Relaxed structures: F-43m BP(110) on Fd-3m Ge(110)

3 cells of BP(110) on 2 of Ge(110), with [1-1-2] along [001]; the film is strained by +2.1% and +2.1% in the plane and −0.5% along its normal. The learned potential PET-MAD placed the film on the substrate, for up to three pairs of terminations. DFT then relaxed up to 6 Å on each side of the interface, with the rest of the substrate held and the rest of the film rigid, and the same atoms of each slab alone.

The strained slab of F-43m BP(110) alone (42 B and 42 P atoms), relaxed in r2SCAN+rVV10:
84
Lattice="0 5.658 0 -8.0016 0 0 0 0 34.56" pbc="T T F"
P -7.946 0.67 6.832
P -2.612 2.556 6.832
P -5.279 4.442 6.832
B -6.074 0.49 7.285
B -0.739 2.375 7.285
B -3.406 4.262 7.285
B -3.269 1.625 8.509
P -5.24 1.666 8.508
B -5.936 3.51 8.509
P -7.908 3.552 8.508
P -2.573 5.438 8.508
B -0.602 5.396 8.508
P -7.933 0.687 10.103
B -5.941 0.676 10.113
P -2.599 2.573 10.103
B -0.606 2.561 10.113
B -3.273 4.447 10.113
P -5.266 4.459 10.103
P -5.264 1.633 11.702
B -3.268 1.625 11.702
P -7.931 3.518 11.702
B -5.936 3.512 11.702
P -2.596 5.404 11.702
B -0.601 5.398 11.702
P -7.933 0.686 13.297
B -5.938 0.679 13.297
P -2.598 2.572 13.297
B -0.603 2.565 13.297
P -5.265 4.458 13.297
B -3.271 4.451 13.297
P -5.265 1.629 14.89
B -3.271 1.622 14.89
P -7.933 3.515 14.89
B -5.938 3.508 14.89
P -2.598 5.401 14.89
B -0.603 5.394 14.89
P -7.933 0.686 16.483
B -5.938 0.679 16.483
P -2.598 2.572 16.483
B -0.603 2.565 16.483
P -5.265 4.458 16.483
B -3.271 4.451 16.483
P -5.265 1.629 18.076
B -3.271 1.622 18.076
P -7.933 3.515 18.076
B -5.938 3.508 18.076
P -2.598 5.401 18.076
B -0.603 5.394 18.076
P -7.933 0.686 19.669
B -5.938 0.679 19.669
P -2.598 2.572 19.669
B -0.603 2.565 19.669
P -5.265 4.458 19.669
B -3.271 4.451 19.669
P -5.265 1.629 21.262
B -3.271 1.622 21.262
P -7.933 3.515 21.262
B -5.938 3.508 21.262
P -2.598 5.401 21.262
B -0.603 5.394 21.262
P -7.933 0.686 22.855
B -5.938 0.679 22.855
P -2.598 2.572 22.855
B -0.603 2.565 22.855
P -5.265 4.458 22.855
B -3.271 4.451 22.855
P -5.268 1.629 24.448
B -3.274 1.619 24.443
P -7.935 3.515 24.448
B -5.941 3.505 24.443
P -2.601 5.401 24.448
B -0.607 5.391 24.443
P -7.91 0.727 26.043
P -2.575 2.613 26.043
P -5.243 4.499 26.043
B -5.937 0.687 26.057
B -0.602 2.573 26.057
B -3.27 4.459 26.057
B -3.402 1.447 27.28
B -6.069 3.333 27.28
B -0.735 5.218 27.28
P -5.276 1.623 27.731
P -7.943 3.509 27.731
P -2.609 5.395 27.731
